Relaxed structures: P63/mmc Mg(0001) on Fm-3m TbTe(100)

15 cells of Mg(0001) on 7 of TbTe(100), with [1-210] along [01-3]; the film is strained by +3.5% and −0.4% in the plane and −0.7% along its normal. The learned potential PET-MAD placed the film on the substrate, for up to three pairs of terminations. DFT then relaxed up to 6 Å on each side of the interface, with the rest of the substrate held and the rest of the film rigid, and the same atoms of each slab alone.

The interface (Mg75Tb28Te28), relaxed in r2SCAN+rVV10:
131
Lattice="4.3454 8.6907 0 -13.0361 4.3454 0 0 0 36" pbc="T T F"
Te -8.675 4.304 6.564
Te -4.33 4.304 6.564
Te 0.015 4.304 6.564
Te -8.675 8.649 6.564
Te -4.33 8.649 6.564
Te 0.015 8.649 6.564
Te -8.675 12.995 6.564
Tb -2.158 2.132 7.191
Tb -10.849 6.478 7.191
Tb -6.503 6.478 7.191
Tb -2.158 6.477 7.191
Tb 2.187 6.477 7.191
Tb -6.503 10.823 7.191
Tb -2.158 10.823 7.191
Tb -8.674 4.301 9.672
Tb -4.328 4.3 9.672
Tb 0.017 4.301 9.672
Tb -8.674 8.646 9.672
Tb -4.328 8.646 9.672
Tb 0.017 8.646 9.672
Tb -8.674 12.991 9.672
Te -2.155 2.13 10.129
Te -10.846 6.476 10.129
Te -6.5 6.476 10.129
Te -2.155 6.476 10.129
Te 2.191 6.476 10.129
Te -6.5 10.821 10.129
Te -2.155 10.821 10.129
Te -8.672 4.307 12.982
Te -4.322 4.31 12.958
Te 0.022 4.312 12.976
Te -8.672 8.651 12.958
Te -4.333 8.657 13
Te 0.028 8.657 12.992
Te -8.671 13.005 12.957
Tb -10.843 6.482 13.208
Tb -6.496 6.477 13.25
Tb -2.152 6.49 13.171
Tb 2.197 6.492 13.226
Tb -6.504 10.822 13.221
Tb -2.149 10.824 13.178
Tb -2.154 2.139 13.255
Tb -8.685 4.218 16.141
Tb -4.334 4.304 16.089
Tb 0.06 4.402 16.129
Tb -8.62 8.642 16.098
Tb 4.325 8.695 16.093
Te -10.831 6.491 16.217
Te 2.268 6.467 16.226
Te -2.171 6.565 16.167
Tb -4.49 8.672 16.185
Tb 0.186 8.656 16.166
Te -2.134 10.744 16.176
Te -6.565 10.866 16.224
Te -2.104 2.234 16.277
Te -6.538 6.402 16.264
Mg -6.611 2.79 19.091
Mg -11.554 4.97 19.137
Mg -1.989 5.815 19.077
Mg 1.083 6.163 19.11
Mg -6.867 8.264 19.134
Mg 2.617 9.031 19.116
Mg -8.655 10.836 19.059
Mg -5.344 11.128 19.123
Mg -3.485 2.997 19.188
Mg -5.116 5.622 19.178
Mg -10.073 7.981 19.176
Mg -0.221 3.278 19.28
Mg -8.367 5.342 19.266
Mg -3.703 8.503 19.367
Mg -0.532 8.796 19.363
Mg -10.07 6.083 21.727
Mg -6.828 6.395 21.711
Mg 2.691 7.218 21.676
Mg -7.131 11.856 21.692
Mg -3.344 1.163 21.784
Mg -0.194 1.408 21.754
Mg -8.297 3.479 21.785
Mg -5.121 3.769 21.772
Mg -1.933 4.054 21.754
Mg 1.272 4.355 21.777
Mg -3.643 6.637 21.778
Mg -0.499 6.92 21.773
Mg -8.578 8.986 21.763
Mg -5.414 9.279 21.792
Mg -2.21 9.603 21.786
Mg -6.603 2.704 24.344
Mg -3.417 2.994 24.344
Mg -0.23 3.284 24.344
Mg -11.528 5.022 24.344
Mg -8.341 5.311 24.344
Mg -5.155 5.601 24.344
Mg -1.968 5.891 24.344
Mg 1.218 6.181 24.344
Mg -10.08 7.919 24.344
Mg -6.893 8.209 24.344
Mg -3.706 8.498 24.344
Mg -0.52 8.788 24.344
Mg 2.667 9.078 24.344
Mg -8.631 10.816 24.344
Mg -5.445 11.105 24.344
Mg -3.366 1.152 26.922
Mg -0.179 1.441 26.922
Mg -8.29 3.469 26.922
Mg -5.104 3.759 26.922
Mg -1.917 4.048 26.922
Mg 1.269 4.338 26.922
Mg -10.029 6.076 26.922
Mg -6.842 6.366 26.922
Mg -3.655 6.656 26.922
Mg -0.469 6.945 26.922
Mg 2.718 7.235 26.922
Mg -8.58 8.973 26.922
Mg -5.394 9.263 26.922
Mg -2.207 9.553 26.922
Mg -7.132 11.87 26.922
Mg -6.604 2.703 29.517
Mg -3.418 2.993 29.517
Mg -0.231 3.283 29.517
Mg -11.529 5.021 29.517
Mg -8.342 5.311 29.517
Mg -5.156 5.6 29.517
Mg -1.969 5.89 29.517
Mg 1.217 6.18 29.517
Mg -10.081 7.918 29.517
Mg -6.894 8.208 29.517
Mg -3.707 8.497 29.517
Mg -0.521 8.787 29.517
Mg 2.666 9.077 29.517
Mg -8.632 10.815 29.517
Mg -5.445 11.104 29.517

The strained slab of P63/mmc Mg(0001) alone (Mg75), relaxed in r2SCAN+rVV10:
75
Lattice="4.3454 8.6907 0 -13.0361 4.3454 0 0 0 24" pbc="T T F"
Mg -6.606 2.704 6.833
Mg -3.42 2.993 6.832
Mg -0.234 3.284 6.832
Mg -11.53 5.023 6.832
Mg -8.343 5.312 6.832
Mg -5.156 5.601 6.834
Mg -1.972 5.893 6.831
Mg 1.217 6.179 6.831
Mg -10.082 7.918 6.831
Mg -6.896 8.207 6.832
Mg -3.71 8.496 6.83
Mg -0.521 8.788 6.832
Mg 2.664 9.076 6.83
Mg -8.632 10.816 6.833
Mg -5.447 11.106 6.831
Mg -3.375 1.155 9.427
Mg -0.191 1.444 9.424
Mg -8.3 3.471 9.425
Mg -5.114 3.761 9.425
Mg -1.928 4.053 9.425
Mg 1.261 4.339 9.424
Mg -10.038 6.078 9.426
Mg -6.852 6.368 9.424
Mg -3.668 6.66 9.427
Mg -0.478 6.945 9.425
Mg 2.707 7.239 9.425
Mg -8.59 8.976 9.424
Mg -5.403 9.265 9.424
Mg -2.217 9.553 9.424
Mg -7.141 11.873 9.425
Mg -6.603 2.705 11.998
Mg -3.416 2.995 11.998
Mg -0.23 3.284 11.998
Mg -11.528 5.022 11.998
Mg -8.341 5.312 11.998
Mg -5.155 5.602 11.998
Mg -1.968 5.891 11.998
Mg 1.219 6.181 11.998
Mg -10.079 7.919 11.998
Mg -6.893 8.209 11.998
Mg -3.706 8.499 11.998
Mg -0.52 8.788 11.998
Mg 2.667 9.078 11.998
Mg -8.631 10.816 11.998
Mg -5.444 11.106 11.998
Mg -3.365 1.152 14.576
Mg -0.179 1.442 14.576
Mg -8.29 3.47 14.576
Mg -5.104 3.759 14.576
Mg -1.917 4.049 14.576
Mg 1.27 4.339 14.576
Mg -10.028 6.077 14.576
Mg -6.842 6.367 14.576
Mg -3.655 6.656 14.576
Mg -0.469 6.946 14.576
Mg 2.718 7.236 14.576
Mg -8.58 8.974 14.576
Mg -5.393 9.264 14.576
Mg -2.207 9.553 14.576
Mg -7.131 11.871 14.576
Mg -6.604 2.704 17.17
Mg -3.417 2.994 17.17
Mg -0.231 3.284 17.17
Mg -11.529 5.022 17.17
Mg -8.342 5.311 17.17
Mg -5.156 5.601 17.17
Mg -1.969 5.891 17.17
Mg 1.218 6.18 17.17
Mg -10.08 7.918 17.17
Mg -6.894 8.208 17.17
Mg -3.707 8.498 17.17
Mg -0.52 8.788 17.17
Mg 2.666 9.077 17.17
Mg -8.632 10.815 17.17
Mg -5.445 11.105 17.17
